Relaxed structures: Pna21 BeSiN2(010) on P-421m AgYTe2(100)

3 cells of BeSiN2(010) on 2 of AgYTe2(100), with [001] along [001]; the film is strained by −0.8% and −4.4% in the plane and +1.6% along its normal. The learned potential PET-MAD placed the film on the substrate, for up to three pairs of terminations. DFT then relaxed up to 6 Å on each side of the interface, with the rest of the substrate held and the rest of the film rigid, and the same atoms of each slab alone.

The interface (14 Ag, 36 Be, 72 N, 36 Si, 28 Te and 14 Y atoms), relaxed in r2SCAN+rVV10:
200
Lattice="4.6337 0 0 0 14.2488 0 0 0 56" pbc="T T F"
Te 3.522 2.335 6.973
Te 3.522 9.46 6.973
Y 1.193 3.375 8.565
Y 1.193 10.5 8.565
Ag 3.801 0.658 9.092
Ag 3.801 7.782 9.092
Te 3.512 5.102 9.907
Te 3.512 12.227 9.907
Te 1.296 1.523 10.866
Te 1.296 8.648 10.866
Ag 4.59 3.663 12.224
Y 3.659 7.074 12.223
Ag 4.59 10.788 12.224
Y 3.659 14.199 12.223
Te 1.324 5.682 13.651
Te 1.324 12.807 13.651
Te 3.31 2.12 14.329
Te 3.31 9.245 14.329
Ag 0 0 15.771
Y 0.937 3.562 15.771
Ag 0 7.124 15.771
Y 0.937 10.687 15.771
Te 3.31 5.004 17.213
Te 3.31 12.129 17.213
Te 1.324 1.442 17.891
Te 1.324 8.566 17.891
Y 3.696 0 19.333
Ag 0 3.562 19.333
Y 3.696 7.124 19.333
Ag 0 10.687 19.333
Te 1.324 5.682 20.775
Te 1.324 12.807 20.775
Te 3.31 2.12 21.453
Te 3.31 9.245 21.453
Ag 0 0 22.895
Y 0.937 3.562 22.895
Ag 0 7.124 22.895
Y 0.937 10.687 22.895
Te 3.31 5.004 24.337
Te 3.31 12.129 24.337
Te 1.324 1.442 25.015
Te 1.324 8.566 25.015
Ag 0.079 3.644 26.286
Y 3.677 14.195 26.431
Ag 4.349 10.353 26.547
Y 3.673 7.128 26.56
Te 1.339 12.506 27.611
Te 1.36 5.617 27.931
Te 3.496 2.235 28.399
Ag 1.11 0.625 29.013
Te 3.478 9.638 29.236
Ag 0.287 7.432 29.706
Y 1.259 3.388 30.438
Y 1.136 11.641 30.568
Te 3.394 13.666 30.688
Te 3.561 5.032 30.921
N 0.958 3.35 32.827
Si 3.889 3.413 32.948
N 0.933 12.717 32.882
N 3.214 1.849 33.008
N 0.915 8.249 32.98
Si 3.873 12.788 32.957
N 3.197 11.211 33.073
Be 1.627 1.95 33.244
N 3.151 6.656 33.19
Be 1.561 6.795 33.263
Si 3.947 8.094 33.253
Be 1.631 11.404 33.409
Be 1.521 4.177 34.334
Be 1.523 13.644 34.318
N 0.932 1.018 34.439
Si 3.821 1.015 34.376
N 3.266 4.165 34.402
Be 1.506 8.954 34.45
N 3.27 13.642 34.36
N 0.91 5.803 34.476
Si 3.804 5.768 34.495
N 3.237 8.943 34.535
Si 3.823 10.534 34.512
N 0.919 10.532 34.587
N 3.253 1.738 35.871
Si 1.514 1.786 35.898
N 0.95 3.404 35.897
Be 3.83 3.365 35.896
Si 1.503 6.542 35.946
N 0.947 12.93 35.932
Be 3.832 12.911 35.913
N 3.24 6.499 35.962
Be 3.824 8.124 35.989
N 0.935 8.152 35.961
Si 1.513 11.326 35.993
N 3.247 11.293 35.955
N 0.944 1.048 37.357
Be 3.827 1.009 37.359
N 3.243 4.111 37.387
Si 1.505 4.155 37.367
Be 3.821 5.735 37.392
N 0.935 5.766 37.375
Si 1.507 8.927 37.396
N 3.241 8.892 37.413
N 0.939 10.536 37.406
Be 3.827 10.514 37.397
N 3.247 13.64 37.398
Si 1.509 13.689 37.384
Be 1.51 1.792 38.846
N 0.926 3.418 38.825
Si 3.825 3.362 38.836
Be 1.51 6.542 38.846
Si 3.825 8.112 38.836
N 0.926 8.167 38.825
Be 1.51 11.291 38.846
N 0.926 12.917 38.825
Si 3.825 12.862 38.836
N 3.258 1.757 38.859
N 3.258 6.507 38.859
N 3.258 11.257 38.859
N 0.928 1.042 40.314
Si 3.827 0.988 40.303
N 3.261 4.133 40.281
Be 1.511 4.165 40.294
Si 3.827 5.737 40.303
N 0.928 5.791 40.314
Be 1.511 8.915 40.294
N 3.261 8.882 40.281
N 0.928 10.541 40.314
Si 3.827 10.487 40.303
N 3.261 13.632 40.281
Be 1.511 13.665 40.294
N 3.244 1.75 41.739
N 3.244 6.499 41.739
N 3.244 11.249 41.739
Si 1.51 1.804 41.751
N 0.942 3.409 41.775
Be 3.826 3.376 41.761
Si 1.51 6.554 41.751
Be 3.826 8.126 41.761
N 0.942 8.159 41.775
Si 1.51 11.303 41.751
N 0.942 12.908 41.775
Be 3.826 12.875 41.761
N 0.941 1.034 43.194
Be 3.826 1.002 43.208
N 3.243 4.125 43.231
Si 1.509 4.179 43.219
N 0.941 5.783 43.194
Be 3.826 5.751 43.208
Si 1.509 8.929 43.219
N 3.243 8.874 43.231
N 0.941 10.533 43.194
Be 3.826 10.501 43.208
N 3.243 13.624 43.231
Si 1.509 13.678 43.219
Be 1.51 1.792 44.676
N 3.259 1.757 44.681
N 0.926 3.418 44.655
Si 3.825 3.362 44.667
Be 1.51 6.542 44.676
N 3.259 6.507 44.681
Si 3.825 8.112 44.667
N 0.926 8.167 44.655
Be 1.51 11.291 44.676
N 3.259 11.256 44.681
N 0.926 12.917 44.655
Si 3.825 12.862 44.667
N 0.928 1.046 46.137
Si 3.826 0.984 46.112
N 3.257 4.128 46.106
Be 1.517 4.174 46.084
Si 3.826 5.734 46.112
N 0.928 5.796 46.137
Be 1.517 8.923 46.084
N 3.257 8.877 46.106
N 0.928 10.546 46.137
Si 3.826 10.484 46.112
N 3.257 13.627 46.106
Be 1.517 13.673 46.084
N 3.24 1.737 47.564
Si 1.507 1.805 47.591
N 0.926 3.398 47.607
N 3.24 6.487 47.564
Si 1.507 6.555 47.591
N 0.926 8.148 47.607
N 3.24 11.236 47.564
Si 1.507 11.305 47.591
N 0.926 12.897 47.607
Be 3.82 3.353 47.665
Be 3.82 8.103 47.665
Be 3.82 12.853 47.665
Be 3.925 0.817 48.827
Si 1.663 4.309 48.841
Be 3.925 5.567 48.827
Si 1.663 9.059 48.841
Be 3.925 10.316 48.827
Si 1.663 13.808 48.841
N 0.889 1.026 48.995
N 0.889 5.775 48.995
N 0.889 10.525 48.995
N 3.26 4.125 49.073
N 3.26 8.874 49.073
N 3.26 13.624 49.073

The strained slab of Pna21 BeSiN2(010) alone (36 Be, 72 N and 36 Si atoms), relaxed in r2SCAN+rVV10:
144
Lattice="4.6337 0 0 0 14.2488 0 0 0 30.24" pbc="T T F"
N 3.212 1.779 7.131
N 0.944 3.427 7.062
N 3.212 6.529 7.131
N 0.944 8.177 7.062
N 3.212 11.278 7.131
N 0.944 12.926 7.062
Be 1.607 1.975 7.295
Si 3.979 3.251 7.28
Be 1.607 6.724 7.295
Si 3.979 8 7.28
Be 1.607 11.474 7.295
Si 3.979 12.75 7.28
Si 3.825 0.999 8.541
Be 1.508 4.199 8.465
N 3.246 4.153 8.53
Si 3.825 5.749 8.541
Be 1.509 8.948 8.465
N 3.247 8.902 8.53
Si 3.825 10.498 8.541
Be 1.508 13.698 8.465
N 3.246 13.652 8.53
N 0.929 1.057 8.574
N 0.929 5.807 8.574
N 0.929 10.556 8.574
Si 1.511 1.812 10.023
N 3.251 1.755 10.005
N 0.942 3.421 10.033
Be 3.835 3.375 10.048
N 3.251 6.505 10.005
Si 1.511 6.561 10.023
Be 3.835 8.125 10.048
N 0.942 8.171 10.033
Si 1.512 11.311 10.023
N 3.251 11.254 10.005
N 0.942 12.92 10.033
Be 3.835 12.875 10.048
N 0.945 1.043 11.464
Be 3.831 1.007 11.469
N 3.246 4.135 11.49
Si 1.509 4.182 11.475
N 0.945 5.793 11.464
Be 3.831 5.756 11.469
Si 1.509 8.932 11.475
N 3.247 8.885 11.49
N 0.945 10.542 11.464
Be 3.831 10.506 11.469
N 3.247 13.634 11.49
Si 1.509 13.682 11.475
Be 1.514 1.797 12.934
N 3.262 1.762 12.948
N 0.93 3.423 12.914
Si 3.829 3.367 12.925
Be 1.514 6.547 12.934
N 3.262 6.512 12.948
Si 3.829 8.117 12.925
N 0.93 8.172 12.914
Be 1.514 11.296 12.934
N 3.262 11.262 12.948
N 0.93 12.922 12.914
Si 3.829 12.867 12.925
N 0.932 1.047 14.403
Si 3.831 0.993 14.392
N 3.265 4.138 14.37
Be 1.515 4.17 14.383
Si 3.831 5.742 14.392
N 0.932 5.796 14.403
Be 1.515 8.92 14.383
N 3.265 8.887 14.37
N 0.932 10.546 14.403
Si 3.831 10.492 14.392
N 3.265 13.637 14.37
Be 1.515 13.67 14.383
Si 1.514 1.809 15.839
N 3.248 1.754 15.828
N 3.248 6.504 15.828
Si 1.514 6.559 15.839
Si 1.514 11.308 15.839
N 3.248 11.254 15.828
N 0.946 3.414 15.864
Be 3.83 3.381 15.85
Be 3.83 8.131 15.85
N 0.946 8.164 15.864
N 0.946 12.913 15.864
Be 3.83 12.88 15.85
N 0.945 1.039 17.283
Be 3.83 1.007 17.297
N 3.247 4.13 17.32
Si 1.513 4.184 17.308
N 0.945 5.788 17.283
Be 3.83 5.756 17.297
Si 1.513 8.934 17.308
N 3.247 8.88 17.32
N 0.945 10.538 17.283
Be 3.83 10.506 17.297
N 3.247 13.629 17.32
Si 1.513 13.683 17.308
N 0.93 3.423 18.744
N 0.93 8.172 18.744
N 0.93 12.922 18.744
Be 1.514 1.797 18.765
N 3.263 1.762 18.77
Si 3.829 3.367 18.756
Be 1.514 6.547 18.765
N 3.263 6.512 18.77
Si 3.829 8.117 18.756
Be 1.514 11.296 18.765
N 3.263 11.261 18.77
Si 3.829 12.867 18.756
Si 3.831 0.989 20.201
N 0.932 1.051 20.226
N 3.261 4.133 20.195
Be 1.521 4.179 20.172
Si 3.831 5.739 20.201
N 0.932 5.801 20.226
Be 1.521 8.928 20.172
N 3.261 8.883 20.195
Si 3.831 10.489 20.201
N 0.932 10.55 20.226
N 3.261 13.632 20.195
Be 1.521 13.678 20.172
N 3.244 1.742 21.653
Si 1.511 1.81 21.68
N 0.93 3.403 21.696
N 3.244 6.491 21.653
Si 1.511 6.56 21.68
N 0.93 8.153 21.696
N 3.244 11.241 21.653
Si 1.511 11.31 21.68
N 0.93 12.902 21.696
Be 3.824 3.358 21.754
Be 3.824 8.108 21.754
Be 3.824 12.858 21.754
Be 3.929 0.822 22.916
Si 1.667 4.314 22.93
Be 3.929 5.572 22.916
Si 1.667 9.064 22.93
Be 3.929 10.321 22.916
Si 1.667 13.813 22.93
N 0.893 1.031 23.084
N 0.893 5.78 23.084
N 0.893 10.53 23.084
N 3.264 4.13 23.162
N 3.264 8.88 23.162
N 3.264 13.629 23.162

The interface (14 Ag, 36 Be, 72 N, 36 Si, 28 Te and 14 Y atoms), relaxed in r2SCAN+rVV10:
200
Lattice="4.6337 0 0 0 14.2488 0 0 0 56" pbc="T T F"
Te 3.522 2.335 6.774
Te 3.522 9.46 6.774
Y 1.193 3.375 8.367
Y 1.193 10.5 8.367
Ag 3.801 0.658 8.894
Ag 3.801 7.782 8.894
Te 3.512 5.102 9.709
Te 3.512 12.227 9.709
Te 1.296 1.523 10.668
Te 1.296 8.648 10.668
Ag 4.59 3.663 12.026
Y 3.659 7.074 12.024
Ag 4.59 10.788 12.026
Y 3.659 14.199 12.024
Te 1.324 5.682 13.453
Te 1.324 12.807 13.453
Te 3.31 2.12 14.131
Te 3.31 9.245 14.131
Ag 0 0 15.573
Y 0.937 3.562 15.573
Ag 0 7.124 15.573
Y 0.937 10.687 15.573
Te 3.31 5.004 17.015
Te 3.31 12.129 17.015
Te 1.324 1.442 17.693
Te 1.324 8.566 17.693
Y 3.696 0 19.135
Ag 0 3.562 19.135
Y 3.696 7.124 19.135
Ag 0 10.687 19.135
Te 1.324 5.682 20.577
Te 1.324 12.807 20.577
Te 3.31 2.12 21.255
Te 3.31 9.245 21.255
Ag 0 0 22.697
Y 0.937 3.562 22.697
Ag 0 7.124 22.697
Y 0.937 10.687 22.697
Te 3.31 5.004 24.139
Te 3.31 12.129 24.139
Te 1.324 1.442 24.817
Te 1.324 8.566 24.817
Ag 0.167 3.619 26.024
Ag 0.166 10.799 26.218
Y 3.637 14.21 26.218
Y 3.724 7.102 26.316
Te 1.393 5.371 27.687
Te 1.269 13.021 27.77
Te 3.554 9.36 28.273
Ag 0.028 7.022 29.396
Ag 3.759 13.934 29.415
Te 3.901 2.439 29.809
Y 1.65 4.139 30.656
Te 2.422 11.827 30.944
Te 2.344 7.168 30.979
Y 0.298 9.85 31.02
N 1.829 4.367 33.037
Si 2.485 5.953 33.207
N 1.755 9.194 33.225
Si 2.473 10.721 33.237
N 1.805 13.901 33.247
N 4.18 1.276 33.295
N 4.179 5.973 33.319
N 4.198 10.681 33.292
Be 0.251 14.044 33.436
Si 2.546 1.071 33.46
Be 0.257 4.54 33.472
Be 0.262 9.272 33.679
Be 2.455 3.661 34.596
N 1.858 6.759 34.632
Be 2.411 8.388 34.628
Si 0.142 2.074 34.68
N 1.878 2.072 34.672
N 4.205 3.676 34.721
Si 0.122 6.789 34.685
N 1.884 11.545 34.663
Si 0.149 11.557 34.67
Be 2.441 13.134 34.658
N 4.193 13.16 34.71
N 4.157 8.385 34.789
N 4.214 1.304 36.144
N 1.871 4.397 36.15
Be 2.455 6.02 36.131
Be 2.454 10.765 36.138
N 4.209 10.801 36.138
Be 2.463 1.277 36.179
Si 0.135 4.445 36.18
N 4.205 6.049 36.164
N 1.856 9.14 36.175
Si 0.124 9.185 36.211
Si 0.137 13.936 36.166
N 1.873 13.906 36.177
N 1.887 2.029 37.631
Be 0.138 2.054 37.621
Si 2.45 3.64 37.596
N 4.187 3.673 37.604
Be 0.134 6.8 37.624
N 1.883 6.768 37.627
Si 2.442 8.377 37.607
N 4.178 8.423 37.63
N 1.886 11.521 37.626
Be 0.138 11.556 37.616
Si 2.45 13.13 37.605
N 4.186 13.177 37.6
Si 2.451 1.254 39.076
N 4.185 1.308 39.087
Be 0.134 4.431 39.065
N 1.883 4.399 39.05
Si 2.451 6.004 39.076
N 4.185 6.058 39.087
N 1.883 9.149 39.05
Be 0.134 9.181 39.065
Si 2.451 10.753 39.076
N 4.185 10.807 39.087
Be 0.134 13.931 39.065
N 1.883 13.899 39.05
N 1.867 2.015 40.512
Si 0.133 2.071 40.523
Be 2.452 3.641 40.532
N 4.2 3.676 40.546
Si 0.133 6.82 40.523
N 1.867 6.765 40.512
Be 2.452 8.391 40.532
N 4.2 8.425 40.546
N 1.867 11.515 40.512
Si 0.133 11.57 40.523
Be 2.452 13.14 40.532
N 4.2 13.175 40.546
Be 2.453 1.268 41.981
N 4.203 1.301 41.968
Si 0.135 4.445 41.989
N 1.87 4.391 42.001
Be 2.453 6.017 41.981
N 4.203 6.05 41.968
N 1.87 9.141 42.001
Si 0.135 9.195 41.989
Be 2.453 10.767 41.981
N 4.203 10.8 41.968
Si 0.135 13.944 41.989
N 1.87 13.89 42.001
Be 0.134 2.057 43.448
Si 2.452 3.629 43.438
N 4.186 3.684 43.426
Be 0.134 6.807 43.448
Si 2.452 8.379 43.438
N 4.186 8.433 43.426
Be 0.134 11.556 43.448
Si 2.452 13.128 43.438
N 4.186 13.183 43.426
N 1.884 2.024 43.462
N 1.884 6.774 43.462
N 1.884 11.523 43.462
Si 2.451 1.254 44.906
N 4.182 1.305 44.911
Be 0.134 4.431 44.895
N 1.883 4.399 44.881
Si 2.451 6.004 44.906
N 4.182 6.054 44.911
N 1.883 9.149 44.881
Be 0.134 9.181 44.895
Si 2.451 10.753 44.906
N 4.182 10.804 44.911
Be 0.134 13.931 44.895
N 1.883 13.899 44.881
N 1.865 2.017 46.335
Si 0.134 2.071 46.335
Be 2.455 3.638 46.319
Si 0.134 6.82 46.335
N 1.865 6.766 46.335
Be 2.455 8.388 46.319
N 1.865 11.516 46.335
Si 0.134 11.57 46.335
Be 2.455 13.137 46.319
N 4.205 3.682 46.369
N 4.205 8.431 46.369
N 4.205 13.181 46.369
N 4.194 1.301 47.789
Si 0.126 4.447 47.837
N 1.859 4.398 47.829
N 4.194 6.051 47.789
N 1.859 9.148 47.829
Si 0.126 9.197 47.837
N 4.194 10.801 47.789
Si 0.126 13.947 47.837
N 1.859 13.898 47.829
Be 2.438 1.24 47.87
Be 2.438 5.989 47.87
Be 2.438 10.739 47.87
Si 2.535 3.405 49.042
Si 2.535 8.155 49.042
Si 2.535 12.905 49.042
Be 0.257 2.166 49.071
Be 0.257 6.915 49.071
Be 0.257 11.665 49.071
N 4.165 3.64 49.227
N 4.165 8.39 49.227
N 4.165 13.139 49.227
N 1.811 1.974 49.301
N 1.811 6.724 49.301
N 1.811 11.474 49.301

The strained slab of Pna21 BeSiN2(010) alone (36 Be, 72 N and 36 Si atoms), relaxed in r2SCAN+rVV10:
144
Lattice="4.6337 0 0 0 14.2488 0 0 0 30.24" pbc="T T F"
N 4.184 1.282 7.135
N 1.831 4.367 7.058
N 4.184 6.032 7.135
N 1.831 9.116 7.058
N 4.184 10.781 7.135
N 1.831 13.866 7.058
Si 2.552 1.049 7.313
Be 0.271 4.544 7.275
Si 2.552 5.799 7.313
Be 0.271 9.294 7.275
Si 2.552 10.549 7.313
Be 0.271 14.044 7.275
N 1.88 2.041 8.535
Si 0.142 2.087 8.525
Be 2.458 3.633 8.499
Si 0.142 6.837 8.525
N 1.88 6.791 8.535
Be 2.458 8.383 8.499
N 1.88 11.541 8.535
Si 0.142 11.586 8.525
Be 2.459 13.133 8.499
N 4.21 3.692 8.579
N 4.21 8.441 8.579
N 4.21 13.19 8.579
Be 2.473 1.28 10.038
N 4.222 1.323 10.001
N 1.886 4.409 10.033
Si 0.151 4.459 10.032
Be 2.473 6.029 10.038
N 4.223 6.072 10.001
Si 0.151 9.208 10.032
N 1.886 9.159 10.034
Be 2.473 10.779 10.039
N 4.222 10.822 10.001
N 1.886 13.908 10.033
Si 0.15 13.958 10.032
N 1.901 2.038 11.493
Be 0.152 2.072 11.478
Si 2.466 3.647 11.466
N 4.202 3.693 11.464
Be 0.152 6.822 11.478
N 1.901 6.787 11.493
Si 2.466 8.397 11.466
N 4.202 8.443 11.464
N 1.901 11.537 11.493
Be 0.152 11.571 11.478
Si 2.466 13.147 11.466
N 4.202 13.193 11.464
Si 2.469 1.268 12.937
N 4.203 1.322 12.948
Be 0.152 4.446 12.926
N 1.901 4.413 12.911
Si 2.469 6.018 12.937
N 4.203 6.072 12.948
Be 0.152 9.195 12.926
N 1.901 9.163 12.911
Si 2.469 10.768 12.937
N 4.203 10.822 12.948
Be 0.152 13.945 12.926
N 1.901 13.913 12.911
N 1.885 2.03 14.373
Si 0.151 2.085 14.384
Be 2.47 3.655 14.393
N 4.218 3.69 14.407
Si 0.151 6.835 14.384
N 1.885 6.779 14.373
Be 2.47 8.405 14.393
N 4.218 8.439 14.407
N 1.885 11.529 14.373
Si 0.151 11.584 14.384
Be 2.47 13.155 14.393
N 4.218 13.189 14.407
Be 2.471 1.282 15.842
N 4.221 1.315 15.829
Be 2.471 6.032 15.842
N 4.221 6.064 15.829
Be 2.471 10.781 15.842
N 4.221 10.814 15.829
N 1.888 4.405 15.862
Si 0.153 4.459 15.85
Si 0.153 9.209 15.85
N 1.888 9.155 15.862
N 1.888 13.905 15.862
Si 0.153 13.959 15.85
N 1.902 2.038 17.323
Be 0.152 2.071 17.309
Si 2.47 3.643 17.298
N 4.204 3.698 17.286
Be 0.152 6.821 17.309
N 1.902 6.788 17.323
Si 2.47 8.393 17.298
N 4.204 8.447 17.286
N 1.902 11.537 17.323
Be 0.152 11.57 17.309
Si 2.47 13.142 17.298
N 4.204 13.197 17.286
N 1.901 4.413 18.742
N 1.901 9.163 18.742
N 1.901 13.913 18.742
Si 2.469 1.268 18.767
N 4.2 1.319 18.772
Be 0.152 4.446 18.756
Si 2.469 6.018 18.767
N 4.2 6.069 18.772
Be 0.152 9.195 18.756
Si 2.469 10.768 18.767
N 4.2 10.818 18.772
Be 0.152 13.945 18.756
N 1.883 2.031 20.196
Si 0.152 2.085 20.196
Be 2.473 3.652 20.18
N 4.223 3.696 20.23
Si 0.152 6.834 20.196
N 1.883 6.78 20.196
Be 2.473 8.402 20.18
N 4.223 8.445 20.23
N 1.883 11.53 20.196
Si 0.152 11.584 20.196
Be 2.473 13.152 20.18
N 4.223 13.195 20.23
N 4.212 1.315 21.65
N 4.212 6.065 21.65
N 4.212 10.815 21.65
Be 2.456 1.254 21.73
N 1.877 4.412 21.69
Si 0.143 4.462 21.698
Be 2.456 6.003 21.73
Si 0.143 9.211 21.698
N 1.877 9.162 21.69
Be 2.456 10.753 21.73
N 1.877 13.912 21.69
Si 0.143 13.961 21.698
Be 0.275 2.18 22.932
Si 2.553 3.42 22.903
Be 0.275 6.929 22.932
Si 2.553 8.169 22.903
Be 0.275 11.679 22.932
Si 2.553 12.919 22.903
N 4.183 3.654 23.087
N 4.183 8.404 23.087
N 4.183 13.153 23.087
N 1.829 1.988 23.162
N 1.829 6.738 23.162
N 1.829 11.488 23.162
